Relaxed point defects in InGa3Te4 (R3m)

Each is one defect in a periodic cell, named by the atoms that it adds and removes. Nearby atoms may have rearranged, and its site needn't be the most stable one. Unless it was free, the lattice is the bulk crystal's, which may come from another functional.

One interstitial In atom (Ga18In7Te24, charge -2, atomic moments summing to 0.5 μB), relaxed in r2SCAN+rVV10:
49
Lattice="0 4.7816 -8.5341 0 -9.5633 -8.5341 -12.423 7.1724 0" pbc="T T T"
Ga -6.17 -1.145 -15.875
Te -10.406 1.149 -14.765
Te -4.188 -2.409 -14.579
Te -6.319 1.078 -14.402
Te -12.418 4.831 -14.378
In -10.417 -1.133 -12.649
Te -6.267 -3.672 -11.17
Te -4.12 0.1 -11.102
Te -10.46 3.458 -11.13
Te -6.089 3.467 -11.132
Te -0.118 -7.012 -10.984
Te -2.03 -3.697 -11.031
Te -0.044 -0.075 -10.889
Te -8.205 0.02 -10.765
In -8.283 4.701 -9.915
Ga -0.004 -2.519 -9.761
In -4.163 -2.388 -9.81
Ga -10.305 8.261 -9.838
Ga -8.226 -2.519 -9.746
Ga -6.058 1.24 -9.666
Ga -2.118 1.228 -9.726
Ga -4.147 4.692 -9.705
Ga -2.134 -6.003 -9.557
Ga -10.45 1.16 -9.641
In -11.029 -1.717 -8.576
In -1.399 5.353 -8.428
Ga -10.281 8.348 -7.438
Ga -8.245 -2.474 -7.289
Ga -2.176 1.267 -7.282
Ga -12.419 4.636 -7.3
Ga -10.451 1.175 -7.184
Ga -6.102 1.213 -7.205
In -8.274 4.653 -7.199
Ga -4.134 4.699 -7.234
Ga -2.013 -6.011 -7.114
In -4.161 -2.393 -7.091
Te -0.001 -0.036 -6.256
Te -8.24 -0.017 -6.136
Te -8.221 7.24 -6.079
Te -2.069 3.549 -6.006
Te -1.965 -3.605 -5.856
Te -10.458 3.555 -5.857
Te -4.11 0.111 -5.823
Te -6.115 3.505 -5.843
Te -8.239 2.447 -2.611
Te -2.041 -1.218 -2.369
Te -10.354 5.878 -2.37
Te -4.145 2.354 -2.34
Ga -6.225 3.606 -1.26

One interstitial Ga atom (Ga19In6Te24, charge +1), relaxed in r2SCAN+rVV10:
49
Lattice="0 4.7816 -8.5341 0 -9.5633 -8.5341 -12.423 7.1724 0" pbc="T T T"
Ga -6.253 -1.134 -15.821
In -12.419 2.418 -15.613
Te -4.137 -2.336 -14.657
Te -10.217 1.147 -14.453
Te 0.001 -2.212 -14.435
Te -6.291 1.153 -14.424
Te -1.998 -3.649 -11.171
Te -12.421 0.135 -11.157
Te -10.418 3.519 -11.169
Te -6.318 -3.621 -11.131
Te -4.139 0.174 -11.143
Te -6.098 3.555 -11.126
Te -8.244 0.028 -10.887
Te 0.001 0.044 -10.867
In -4.147 -2.345 -9.918
Ga -12.42 4.698 -9.895
In -8.274 4.829 -9.916
Ga -2.029 -5.95 -9.79
Ga -10.392 1.219 -9.789
Ga -8.179 -2.364 -9.681
Ga -2.143 1.243 -9.736
Ga -6.157 1.266 -9.738
Ga -4.232 4.803 -9.676
Ga -10.276 8.412 -9.738
Ga -12.421 4.739 -7.476
Ga -2.017 -6.004 -7.342
Ga -10.405 1.165 -7.34
Ga -6.168 1.259 -7.285
Ga -2.181 1.257 -7.294
Ga -10.239 8.427 -7.297
Ga -8.239 -2.409 -7.234
In -4.209 -2.312 -7.212
Ga -4.174 4.764 -7.228
In -8.201 4.863 -7.21
Te -12.419 7.178 -6.269
Te -1.974 -3.614 -6.083
Te -8.28 0.051 -6.125
Te -10.439 3.56 -6.087
Te -4.156 0.157 -5.9
Te -6.125 3.542 -5.885
Te -2.197 3.537 -5.911
Te -8.263 7.331 -5.899
Ga -12.408 4.884 -4.204
Te -8.278 2.565 -2.61
Te -2.2 -1.173 -2.479
Te -10.211 5.998 -2.475
Te -4.173 2.412 -2.349
Ga -6.261 3.655 -1.205
In -12.421 7.261 -1.247

One interstitial Ga atom (Ga19In6Te24, charge +3), relaxed in r2SCAN+rVV10:
49
Lattice="0 4.7816 -8.5341 0 -9.5633 -8.5341 -12.423 7.1724 0" pbc="T T T"
Ga -6.152 -1.223 -16.009
In -0.187 -4.653 -15.721
Te -4.161 -2.377 -14.671
Te -10.246 1.116 -14.642
Te -6.315 1.115 -14.634
Te -0.037 -2.24 -14.389
Ga -8.281 0.003 -13.162
Te -6.292 -3.654 -11.227
Te -0.022 -7.039 -11.117
Te -1.98 -3.652 -11.09
Te -4.122 0.13 -11.112
Te -10.461 3.54 -11.106
Te -6.103 3.538 -11.112
Te -0.047 -0.032 -10.954
Te -8.283 0.009 -10.56
In -4.183 -2.403 -9.897
In -8.279 4.815 -9.877
Ga -10.351 8.349 -9.91
Ga -8.283 -2.646 -9.84
Ga -2.064 -5.953 -9.734
Ga -0.026 -2.426 -9.739
Ga -2.081 1.221 -9.733
Ga -10.591 1.328 -9.67
Ga -5.978 1.328 -9.671
Ga -4.118 4.739 -9.739
Ga -10.418 8.338 -7.476
Ga -8.278 -2.392 -7.424
Ga -2.047 -5.938 -7.283
Ga -2.096 1.237 -7.282
Ga -12.418 4.728 -7.288
Ga -4.144 4.73 -7.288
In -3.948 -2.269 -7.181
Ga -10.451 1.215 -7.231
Ga -6.118 1.212 -7.232
In -8.276 4.56 -7.158
Te -8.284 -0.021 -6.199
Te -8.285 7.323 -6.154
Te -12.407 7.182 -6.138
Te -1.943 -3.652 -5.885
Te -4.106 0.148 -5.858
Te -10.488 3.516 -5.874
Te -6.069 3.511 -5.871
Te -2.192 3.526 -5.89
Te -8.28 2.486 -2.658
Te -10.272 5.903 -2.69
Te -2.159 -1.262 -2.558
Te -4.098 2.352 -2.415
Ga -6.214 3.573 -1.375
In -12.382 7.164 -1.368

One interstitial Ga atom (Ga19In6Te24, charge -1), relaxed in r2SCAN+rVV10:
49
Lattice="0 4.7816 -8.5341 0 -9.5633 -8.5341 -12.423 7.1724 0" pbc="T T T"
Ga -6.195 -1.138 -15.82
In -0.035 -4.863 -15.723
Te -4.092 -2.279 -14.62
Te -10.226 1.104 -14.517
Te -12.385 4.859 -14.512
Te -6.324 1.146 -14.435
Te -4.134 0.099 -11.237
Te -6.282 -3.673 -11.145
Te -1.892 -3.66 -11.087
Te -12.368 0.116 -11.092
Te -10.413 3.484 -11.131
Te -6.076 3.545 -11.069
Te -12.249 7.112 -10.974
Te -8.239 -0.021 -10.909
In -4.088 -2.379 -9.91
Ga -2.02 1.238 -9.939
Ga -8.225 -2.445 -9.765
Ga -6.07 1.218 -9.757
In -8.29 4.764 -9.846
Ga -10.215 8.373 -9.754
Ga -1.997 -5.975 -9.745
Ga -10.321 1.205 -9.748
Ga -12.376 4.741 -9.682
Ga -4.076 4.653 -9.677
Ga -1.845 -0.534 -8.083
Ga -3.445 2.117 -8.014
Ga -1.969 -5.954 -7.304
Ga -8.259 -2.47 -7.319
Ga -10.339 1.16 -7.302
Ga -6.165 1.175 -7.311
Ga -10.237 8.339 -7.31
In -4.145 -2.438 -7.198
Ga -12.239 4.676 -7.224
Ga -4.093 4.855 -7.22
In -8.282 4.763 -7.139
Te -8.274 -0.065 -6.12
Te -12.284 7.13 -6.149
Te -1.904 -3.651 -5.957
Te -4.052 0.134 -6.027
Te -6.073 3.519 -5.968
Te -2.193 3.534 -5.914
Te -8.202 7.296 -5.938
Te -10.353 3.4 -5.845
Te -2.147 -1.181 -2.708
Te -8.172 2.494 -2.554
Te -10.188 5.897 -2.581
Te -4.089 2.374 -2.341
In -12.391 7.142 -1.362
Ga -6.159 3.623 -1.2

One interstitial Ga atom (Ga19In6Te24, charge -3), relaxed in r2SCAN+rVV10:
49
Lattice="0 4.7816 -8.5341 0 -9.5633 -8.5341 -12.423 7.1724 0" pbc="T T T"
Ga -6.272 -1.083 -15.851
In -0.109 -4.77 -15.73
Te -4.176 -2.223 -14.639
Te -0.085 -2.236 -14.483
Te -10.34 1.165 -14.482
Te -6.394 1.205 -14.491
Te -3.9 0.039 -11.618
Te -6.094 3.523 -11.215
Te -1.938 -3.668 -11.113
Te -6.363 -3.591 -11.092
Te -12.391 0.172 -11.049
Te -10.432 3.52 -10.995
Te -12.288 7.185 -11.006
Te -8.308 0.02 -10.92
In -4.101 -2.24 -10.017
Ga -2.114 1.232 -10.022
Ga -5.852 1.121 -9.787
In -8.179 4.666 -9.782
Ga -2.05 -5.955 -9.73
Ga -0.047 -2.354 -9.708
Ga -8.297 -2.345 -9.707
Ga -10.314 1.205 -9.665
Ga -4.207 4.62 -9.694
Ga -10.267 8.391 -9.748
Ga -3.7 2.087 -8.167
Ga -2.001 -0.426 -8.025
Ga -6.609 1.572 -7.354
Ga -2.074 -5.857 -7.286
Ga -8.385 -2.337 -7.252
In -4.29 -2.276 -7.294
Ga -12.319 4.773 -7.255
Ga -10.342 8.421 -7.306
Ga -10.375 1.17 -7.21
Ga -4.25 4.911 -7.225
In -8.199 4.782 -7.064
Te -4.238 0.272 -6.124
Te -2.293 3.53 -6.078
Te -12.376 7.211 -6.139
Te -2.01 -3.503 -6.022
Te -8.293 7.376 -5.971
Te -8.45 -0.063 -5.878
Te -10.402 3.489 -5.882
Te -6.063 3.802 -5.598
Te -2.173 -1.119 -2.698
Te -10.204 5.926 -2.56
Te -8.225 2.46 -2.49
Te -4.129 2.39 -2.339
In -12.411 7.176 -1.369
Ga -6.199 3.656 -1.228

One interstitial Ga atom (Ga19In6Te24, charge +2, atomic moments summing to 0.6 μB), relaxed in r2SCAN+rVV10:
49
Lattice="0 4.7816 -8.5341 0 -9.5633 -8.5341 -12.423 7.1724 0" pbc="T T T"
Ga -6.177 -1.203 -15.958
In -0.153 -4.679 -15.755
Te -4.145 -2.387 -14.693
Te -10.299 1.14 -14.6
Te -6.265 1.143 -14.595
Te -0.044 -2.257 -14.403
Ga -8.282 -0.027 -13.105
Te -6.307 -3.642 -11.194
Te -10.472 3.523 -11.154
Te -6.093 3.52 -11.152
Te -0.009 -7.037 -11.145
Te -1.963 -3.655 -11.126
Te -4.137 0.135 -11.144
Te -0.035 -0.02 -10.942
Te -8.283 0.022 -10.439
In -4.15 -2.39 -9.93
In -8.282 4.767 -9.93
Ga -10.343 8.365 -9.862
Ga -2.046 -5.952 -9.755
Ga -8.284 -2.63 -9.767
Ga -0.009 -2.434 -9.759
Ga -2.1 1.222 -9.754
Ga -4.136 4.738 -9.761
Ga -10.589 1.329 -9.666
Ga -5.979 1.329 -9.661
Ga -10.389 8.353 -7.422
Ga -2.033 -5.947 -7.301
Ga -8.281 -2.421 -7.347
Ga -2.108 1.229 -7.3
Ga -12.412 4.723 -7.303
Ga -4.149 4.724 -7.305
In -3.986 -2.291 -7.222
Ga -10.461 1.234 -7.222
Ga -6.108 1.23 -7.217
In -8.276 4.568 -7.223
Te -8.285 0.001 -6.194
Te -12.421 7.175 -6.156
Te -8.28 7.245 -6.147
Te -1.948 -3.65 -5.925
Te -4.096 0.134 -5.872
Te -10.476 3.538 -5.88
Te -6.08 3.535 -5.878
Te -2.193 3.526 -5.925
Te -10.26 5.916 -2.657
Te -2.174 -1.261 -2.587
Te -8.282 2.492 -2.63
Te -4.11 2.37 -2.407
In -12.412 7.175 -1.393
Ga -6.222 3.589 -1.33

One interstitial Te atom (Ga18In6Te25, charge +2), loosely relaxed in r2SCAN+rVV10:
49
Lattice="0 4.7816 -8.5341 0 -9.5633 -8.5341 -12.423 7.1724 0" pbc="T T T"
Ga -6.394 -1.141 -15.893
In -0.056 -4.748 -15.514
Te -4.214 -2.547 -14.954
Te -6.321 1.257 -14.734
Te -0.096 -2.156 -14.37
Te -10.265 1.189 -14.308
Te -3.317 0.359 -12.608
In -4.019 -2.331 -12.048
Te -1.794 -3.734 -11.065
Te -12.371 0.002 -11.089
Te -6.33 -3.596 -10.953
Te -6.116 3.333 -11.016
Te -10.431 3.541 -10.984
Te -8.274 0.056 -10.82
Te -12.408 7.243 -10.724
Ga -2.069 -6.124 -9.884
Te -4.155 -0.209 -9.788
Ga -8.379 -2.339 -9.68
Ga -10.428 1.21 -9.662
Ga -4.182 4.56 -9.671
In -8.218 4.733 -9.726
Ga -12.365 4.814 -9.661
Ga -10.273 8.371 -9.55
Ga -6.421 1.292 -9.354
Ga -1.878 1.291 -9.277
In -4.378 -2.075 -7.579
Ga -2 -6.151 -7.461
Ga -8.451 -2.348 -7.255
Ga -10.43 1.24 -7.201
Ga -4.209 4.437 -7.224
Ga -12.258 4.882 -7.217
Ga -10.321 8.43 -7.095
In -8.278 4.822 -6.997
Ga -6.33 1.291 -6.918
Ga -2.009 1.271 -6.861
Te -2.185 -3.581 -6.612
Te -8.424 -0.016 -5.908
Te -4.18 0.099 -5.779
Te -10.501 3.532 -5.804
Te -12.346 7.146 -5.815
Te -8.241 7.375 -5.786
Te -2.221 3.605 -5.652
Te -6.157 3.585 -5.628
Te -8.318 2.459 -2.476
Te -2.168 -1.417 -2.392
Te -10.257 5.862 -2.439
Te -4.196 2.204 -2.349
Ga -6.222 3.551 -1.257
In -0.009 -0.055 -1.17

One interstitial Te atom (Ga18In6Te25, charge +4), loosely relaxed in r2SCAN+rVV10:
49
Lattice="0 4.7816 -8.5341 0 -9.5633 -8.5341 -12.423 7.1724 0" pbc="T T T"
Ga -6.212 -1.334 -15.905
In -0.003 -4.776 -15.532
Te -4.142 -2.394 -14.611
Te -0.028 -2.178 -14.463
Te -10.204 1.136 -14.394
Te -4.144 2.182 -12.893
Te -6.521 -3.755 -11.21
Te -1.761 -3.756 -11.206
Te -10.435 3.504 -11.17
Te -12.375 0.061 -11.117
Te -8.298 0.018 -10.966
Te -12.403 7.188 -10.974
Te -6.137 3.524 -10.934
Te -4.137 0.134 -10.747
In -4.143 -2.667 -10.552
Ga -2.021 -6.046 -9.825
Ga -8.365 -2.395 -9.797
Ga -12.346 4.78 -9.792
Ga -10.314 8.407 -9.756
Ga -10.388 1.239 -9.749
In -8.453 4.828 -9.743
Ga -6.39 1.215 -9.601
Ga -1.882 1.216 -9.6
Ga -4.138 4.774 -9.619
In -4.136 -2.053 -7.846
Ga -2.073 -6.114 -7.37
Ga -8.453 -2.301 -7.326
Ga -10.403 1.265 -7.291
Ga -12.253 4.872 -7.317
Ga -10.297 8.437 -7.298
Ga -6.343 1.27 -7.183
Ga -1.939 1.274 -7.181
Ga -4.139 4.701 -7.178
In -8.275 4.785 -7.001
Te -6.171 -3.546 -6.427
Te -2.108 -3.548 -6.415
Te -4.141 0.165 -6.091
Te -8.365 0.015 -6.017
Te -12.335 7.193 -6.019
Te -10.497 3.529 -5.853
Te -8.254 7.382 -5.93
Te -6.098 3.519 -5.818
Te -2.18 3.524 -5.813
Te -8.324 2.449 -2.587
Te -10.274 5.893 -2.64
Te -2.141 -1.258 -2.406
Te -4.14 2.322 -2.42
Ga -6.261 3.518 -1.292
In -12.251 7.219 -1.206

One interstitial Te atom (Ga18In6Te25, charge -2), loosely relaxed in r2SCAN+rVV10:
49
Lattice="0 4.7816 -8.5341 0 -9.5633 -8.5341 -12.423 7.1724 0" pbc="T T T"
Ga -6.15 -1.278 -15.637
In -12.265 2.192 -15.612
Te -4.005 -2.492 -14.532
Te -6.278 1.167 -14.469
Te -12.402 4.801 -14.499
Te -10.136 1.253 -14.123
Te -0.378 -0.235 -11.295
Te -2.026 -3.769 -11.067
Te -0.054 -7.142 -11.01
Te -4.273 0.1 -11.019
Te -6.208 3.488 -10.987
Te -6.357 -3.718 -10.885
Te -2.254 3.396 -10.877
Te -10.542 3.557 -10.905
Te -8.349 -0.067 -10.758
Ga -10.509 8.193 -10.481
In -4.132 -2.418 -9.806
Ga -2.105 -6.049 -9.685
Ga -0.163 -2.368 -9.652
Ga -10.45 1.178 -9.676
In -8.344 4.867 -9.743
Ga -8.407 -2.607 -9.576
Ga -2.115 1.021 -9.636
Ga -6.279 1.187 -9.636
Ga -4.222 4.693 -9.637
Te -11.113 7.753 -8.074
Ga -8.941 9.131 -7.597
Ga -2.026 -6.057 -7.253
Ga -0.2 -2.313 -7.167
Ga -2.11 0.996 -7.153
Ga -10.427 1.229 -7.25
Ga -6.272 1.269 -7.207
Ga -4.137 4.684 -7.209
Ga -8.344 -2.366 -7.123
In -4.108 -2.343 -7.106
In -8.336 5.038 -7.029
Te -8.337 0.109 -6.032
Te -2.151 3.41 -5.963
Te -10.542 3.598 -6.009
Te -2.063 -3.786 -5.893
Te -6.155 3.584 -5.893
Te -4.312 0.147 -5.85
Te -0.521 -0.284 -5.512
Te -8.033 7.354 -5.549
Te -8.158 2.421 -2.763
Te -10.264 5.956 -2.737
Te -4.22 2.328 -2.264
In -12.4 7.034 -1.258
Ga -6.416 3.544 -1.018

One interstitial Te atom (Ga18In6Te25, charge -4), loosely relaxed in r2SCAN+rVV10:
49
Lattice="0 4.7816 -8.5341 0 -9.5633 -8.5341 -12.423 7.1724 0" pbc="T T T"
Ga -5.8 -0.942 -15.72
In -12.305 2.232 -15.644
Te -12.36 4.85 -14.531
Te -3.906 -2.561 -14.331
Te -10.173 1.156 -14.279
Te -6.399 1.386 -14.089
Te -0.51 -0.254 -11.355
Te -0.133 -7.154 -10.983
Te -6.46 -3.897 -11.032
Te -10.654 3.49 -10.991
Te -6.217 3.511 -10.975
Te -2.156 -3.812 -10.944
Te -4.342 -0.023 -10.947
Te -2.331 3.35 -10.914
Te -8.412 -0.166 -10.781
Ga -10.597 8.101 -10.695
In -8.444 4.985 -10.018
In -4.398 -2.606 -9.731
Ga -0.223 -2.377 -9.7
Ga -10.467 1.135 -9.724
Ga -6.385 1.155 -9.708
Ga -2.239 -6.133 -9.639
Ga -2.188 0.993 -9.644
Ga -4.235 4.726 -9.632
Ga -8.388 -2.883 -9.535
Te -10.963 7.633 -8.246
Ga -8.795 9.056 -7.769
Ga -10.409 1.291 -7.308
Ga -6.311 1.295 -7.298
In -8.361 5.295 -7.314
Ga -2.088 -6.112 -7.209
Ga -0.236 -2.265 -7.232
Ga -2.107 1.032 -7.166
Ga -4.134 4.765 -7.206
Ga -8.308 -2.362 -7.121
In -4.318 -2.373 -7.033
Te -10.513 3.721 -6.18
Te -8.357 0.106 -6.102
Te -6.26 3.653 -6.095
Te -2.112 -3.754 -5.985
Te -2.171 3.433 -5.963
Te -4.333 0.212 -5.927
Te -7.878 7.471 -5.708
Te -0.498 -0.24 -5.567
Te -8.488 2.335 -3.294
Te -10.348 5.924 -2.74
Te -4.272 2.278 -2.329
In -0.069 -0.174 -1.286
Ga -6.769 3.298 -1.004

One interstitial Te atom (Ga18In6Te25, charge +1, atomic moments summing to 0.6 μB), relaxed in r2SCAN+rVV10:
49
Lattice="0 4.7816 -8.5341 0 -9.5633 -8.5341 -12.423 7.1724 0" pbc="T T T"
Ga -6.397 -1.092 -15.793
In -0.091 -4.756 -15.518
Te -4.204 -2.522 -14.922
Te -0.09 -2.165 -14.38
Te -6.387 1.166 -14.41
Te -10.311 1.166 -14.325
Te -3.291 0.436 -12.607
In -3.992 -2.253 -11.992
Te -1.78 -3.724 -11.083
Te -12.369 0.015 -11.09
Te -6.339 -3.609 -11.032
Te -6.095 3.372 -11.008
Te -10.398 3.531 -11.024
Te -8.259 0.031 -10.772
Te -12.395 7.264 -10.767
Ga -2.062 -6.107 -9.864
Te -4.119 -0.149 -9.854
Ga -10.417 1.215 -9.664
Ga -4.152 4.601 -9.671
In -8.216 4.743 -9.743
Ga -12.33 4.828 -9.704
Ga -8.29 -2.365 -9.601
Ga -10.283 8.374 -9.553
Ga -6.375 1.302 -9.371
Ga -1.871 1.323 -9.316
In -4.637 -2.229 -7.707
Ga -1.996 -6.082 -7.44
Ga -12.291 4.844 -7.266
Ga -8.369 -2.431 -7.167
Ga -10.425 1.225 -7.204
Ga -4.202 4.473 -7.224
Ga -10.345 8.404 -7.107
In -8.302 4.776 -7.019
Ga -2.042 1.23 -6.896
Ga -6.285 1.254 -6.933
Te -2.218 -3.531 -6.7
Te -8.409 -0.023 -5.923
Te -12.362 7.113 -5.855
Te -4.182 0.012 -5.842
Te -10.526 3.518 -5.813
Te -8.283 7.314 -5.803
Te -6.156 3.57 -5.662
Te -2.24 3.568 -5.663
Te -2.148 -1.366 -2.427
Te -8.287 2.494 -2.437
Te -10.222 5.891 -2.387
Te -4.209 2.249 -2.329
In -0.004 -0.034 -1.169
Ga -6.208 3.611 -1.172

One interstitial Te atom (Ga18In6Te25, charge -1, atomic moments summing to 0.6 μB), loosely relaxed in r2SCAN+rVV10:
49
Lattice="0 4.7816 -8.5341 0 -9.5633 -8.5341 -12.423 7.1724 0" pbc="T T T"
Ga -6.162 -1.25 -15.643
In -12.267 2.187 -15.595
Te -4.033 -2.494 -14.563
Te -12.411 4.795 -14.477
Te -6.256 1.176 -14.445
Te -10.123 1.278 -14.085
Te -0.356 -0.222 -11.253
Te -2.034 -3.767 -11.073
Te -4.278 0.099 -11.05
Te -0.062 -7.135 -11.005
Te -6.213 3.501 -11.002
Te -6.366 -3.726 -10.885
Te -10.525 3.55 -10.917
Te -8.363 -0.067 -10.759
Ga -10.53 8.209 -10.467
In -4.143 -2.413 -9.818
Ga -2.111 -6.043 -9.68
Ga -0.155 -2.413 -9.673
Ga -2.153 1.063 -9.685
Ga -10.462 1.182 -9.666
Ga -6.278 1.194 -9.662
Ga -4.217 4.687 -9.654
In -8.341 4.858 -9.726
Ga -8.401 -2.575 -9.594
Te -10.988 7.748 -8.003
Ga -8.936 9.13 -7.385
Ga -2.027 -6.079 -7.252
Ga -0.2 -2.405 -7.196
Ga -2.194 1.053 -7.207
Ga -10.436 1.216 -7.238
Ga -6.281 1.272 -7.236
Ga -4.134 4.671 -7.221
Ga -8.315 -2.379 -7.133
In -4.097 -2.349 -7.119
In -8.328 5.036 -7.01
Te -8.329 0.091 -6.054
Te -10.534 3.586 -5.989
Te -2.059 -3.804 -5.896
Te -4.324 0.146 -5.874
Te -2.155 3.418 -5.942
Te -6.15 3.568 -5.899
Te -0.518 -0.265 -5.667
Te -7.991 7.338 -5.484
Te -8.201 2.422 -2.74
Te -10.281 5.952 -2.714
Te -2.234 -1.346 -2.406
Te -4.229 2.329 -2.261
In -12.41 7.053 -1.239
Ga -6.401 3.529 -1.033

One interstitial Te atom (Ga18In6Te25, charge -3, atomic moments summing to 0.5 μB), loosely relaxed in r2SCAN+rVV10:
49
Lattice="0 4.7816 -8.5341 0 -9.5633 -8.5341 -12.423 7.1724 0" pbc="T T T"
In -12.313 2.19 -15.683
Ga -6.021 -1.208 -15.618
Te 0 -2.37 -14.54
Te -3.955 -2.547 -14.441
Te -6.354 1.234 -14.352
Te -10.174 1.186 -14.237
Te -0.47 -0.252 -11.397
Te -0.112 -7.147 -11.035
Te -6.428 -3.765 -10.973
Te -2.095 -3.793 -11.049
Te -4.334 0.058 -11.043
Te -2.325 3.373 -10.957
Te -10.615 3.521 -10.987
Te -6.234 3.483 -11.009
Te -8.404 -0.093 -10.829
Ga -10.593 8.15 -10.672
In -8.418 4.898 -9.878
In -4.248 -2.476 -9.812
Ga -2.198 -6.1 -9.703
Ga -0.203 -2.365 -9.701
Ga -2.17 1.007 -9.682
Ga -10.482 1.157 -9.724
Ga -6.349 1.158 -9.685
Ga -4.248 4.703 -9.662
Ga -8.441 -2.663 -9.622
Te -11.088 7.732 -8.24
Ga -8.918 9.074 -7.71
Ga -2.077 -6.077 -7.272
Ga -10.451 1.237 -7.295
Ga -6.308 1.261 -7.258
Ga -8.366 -2.366 -7.168
Ga -0.233 -2.3 -7.21
Ga -2.134 1.004 -7.188
Ga -4.154 4.692 -7.229
In -8.352 5.083 -7.157
In -4.205 -2.352 -7.109
Te -8.371 0.106 -6.065
Te -10.553 3.625 -6.074
Te -2.18 3.413 -5.973
Te -6.21 3.586 -5.966
Te -2.094 -3.781 -5.943
Te -4.339 0.164 -5.886
Te -0.535 -0.268 -5.562
Te -8.033 7.386 -5.642
Te -8.288 2.409 -2.977
Te -10.329 5.955 -2.813
Te -4.308 2.318 -2.291
In -0.053 -0.168 -1.33
Ga -6.635 3.535 -0.976

In in place of one Ga atom (Ga17In7Te24, charge -2), relaxed in r2SCAN+rVV10:
48
Lattice="0 4.7816 -8.5341 0 -9.5633 -8.5341 -12.423 7.1724 0" pbc="T T T"
Ga -6.253 -1.127 -15.848
In -12.344 2.581 -15.8
Te -4.143 -2.364 -14.724
Te -10.251 1.176 -14.556
Te -6.341 1.182 -14.503
Te -0.045 -2.224 -14.307
Te -0.189 -7.183 -11.336
Te -6.278 -3.755 -11.167
Te -1.959 -3.678 -11.061
Te -8.073 -0.089 -11.079
Te -4.094 0.06 -11.102
Te -10.512 3.316 -11.087
Te -6.142 3.494 -11.062
Te -12.401 7.14 -10.883
In -4.166 -2.459 -9.874
In -8.441 4.647 -9.909
Ga -1.989 -6.039 -9.781
Ga -8.188 -2.419 -9.79
Ga -6.148 1.146 -9.758
Ga -2.092 1.177 -9.759
Ga -12.316 4.647 -9.766
Ga -4.156 4.696 -9.768
Ga -10.3 8.37 -9.773
In -10.41 -0.024 -9.292
Ga -1.959 -5.996 -7.318
Ga -8.331 -2.288 -7.341
Ga -6.187 1.19 -7.301
Ga -2.085 1.299 -7.312
Ga -4.129 4.742 -7.326
Ga -12.364 4.758 -7.307
Ga -10.298 8.414 -7.334
In -4.153 -2.365 -7.171
In -8.352 4.788 -7.192
Ga -10.394 1.462 -7.115
Te 0 0.045 -6.18
Te -1.954 -3.647 -6.01
Te -8.212 0.035 -5.998
Te -4.096 0.173 -5.964
Te -6.113 3.536 -6.006
Te -2.139 3.614 -5.982
Te -8.269 7.323 -5.97
Te -10.486 3.769 -5.674
Te -2.296 -1.372 -2.676
Te -8.291 2.442 -2.565
Te -10.234 5.944 -2.515
Te -4.164 2.357 -2.352
In -0.152 -0.065 -1.433
Ga -6.261 3.553 -1.223

In in place of one Ga atom (Ga17In7Te24, charge -4), loosely relaxed in r2SCAN+rVV10:
48
Lattice="0 4.7816 -8.5341 0 -9.5633 -8.5341 -12.423 7.1724 0" pbc="T T T"
In -0.022 -4.456 -15.833
Ga -6.267 -1.233 -15.751
Te -10.26 1.305 -14.633
Te -6.299 1.141 -14.503
Te -4.409 -2.495 -14.374
Te -0.33 -2.181 -14.324
Te -12.162 0.007 -11.684
Te -10.377 3.496 -11.262
Te -1.902 -3.804 -11.109
Te -7.98 -0.144 -11.119
Te -6.027 3.465 -11.078
Te -6.192 -3.771 -11.005
Te -4.018 0.011 -11.049
Te -12.367 7.031 -10.813
Ga -10.224 0.97 -10.029
In -8.271 4.679 -9.902
Ga -8.17 -2.474 -9.777
In -3.973 -2.55 -9.765
Ga -10.311 8.328 -9.754
Ga -1.612 -6.166 -9.669
Ga -6.073 1.124 -9.747
Ga -1.995 1.159 -9.746
Ga -4.136 4.768 -9.694
Ga -12.353 4.346 -9.62
In -11.686 1.775 -7.971
Ga -8.203 -2.309 -7.336
Ga -6.229 1.152 -7.299
Ga -2.114 1.27 -7.314
Ga -10.389 8.49 -7.32
Ga -2.451 -5.75 -7.244
Ga -0.018 -2.32 -7.19
In -8.37 4.749 -7.182
Ga -4.224 4.807 -7.247
In -4.024 -2.388 -7.05
Te -8.319 0.051 -6.233
Te -0.031 0.138 -6.093
Te -2.139 3.622 -6.08
Te -6.161 3.487 -5.968
Te -8.399 7.317 -5.985
Te -4.129 0.195 -5.938
Te -10.501 3.578 -5.868
Te -1.899 -3.423 -5.618
Te -10.169 5.86 -2.569
Te -2.137 -1.251 -2.469
Te -8.213 2.471 -2.51
Te -4.087 2.352 -2.348
In -12.322 7.352 -1.494
Ga -6.134 3.487 -1.126

In in place of one Ga atom (Ga17In7Te24, charge -3, atomic moments summing to 0.5 μB), relaxed in r2SCAN+rVV10:
48
Lattice="0 4.7816 -8.5341 0 -9.5633 -8.5341 -12.423 7.1724 0" pbc="T T T"
Ga -6.285 -1.194 -15.807
In 0.001 -4.61 -15.732
Te -10.236 1.206 -14.56
Te -4.375 -2.488 -14.47
Te -6.313 1.132 -14.473
Te -0.186 -2.28 -14.247
Te -12.355 0.069 -11.394
Te -10.407 3.519 -11.294
Te -6.234 -3.765 -11.1
Te -8.012 -0.148 -11.123
Te -4.035 0.081 -11.13
Te -6.053 3.499 -11.108
Te -1.923 -3.691 -11.025
Te -12.383 7.136 -10.874
Ga -10.176 1.038 -9.989
In -8.298 4.691 -9.921
Ga -8.167 -2.476 -9.767
In -4.11 -2.432 -9.841
Ga -6.089 1.15 -9.774
Ga -10.286 8.355 -9.773
Ga -2.042 1.181 -9.74
Ga -12.304 4.59 -9.714
Ga -4.128 4.755 -9.726
Ga -1.612 -5.932 -9.551
In -11.557 1.785 -7.878
Ga -8.221 -2.343 -7.312
Ga -6.225 1.127 -7.314
Ga -2.123 1.253 -7.296
Ga -4.22 4.74 -7.276
Ga -10.36 8.439 -7.329
In -8.355 4.725 -7.199
Ga -12.388 4.807 -7.245
Ga -2.242 -6.044 -7.132
In -4.129 -2.371 -7.128
Te -8.335 0.04 -6.254
Te -0.03 0.101 -6.112
Te -6.16 3.461 -5.97
Te -2.177 3.585 -6.006
Te -8.354 7.286 -6
Te -1.949 -3.59 -5.892
Te -4.131 0.158 -5.923
Te -10.487 3.618 -5.813
Te -8.219 2.472 -2.559
Te -10.188 5.907 -2.563
Te -2.136 -1.266 -2.519
Te -3.999 2.399 -2.264
In -12.357 7.263 -1.391
Ga -6.153 3.506 -1.184
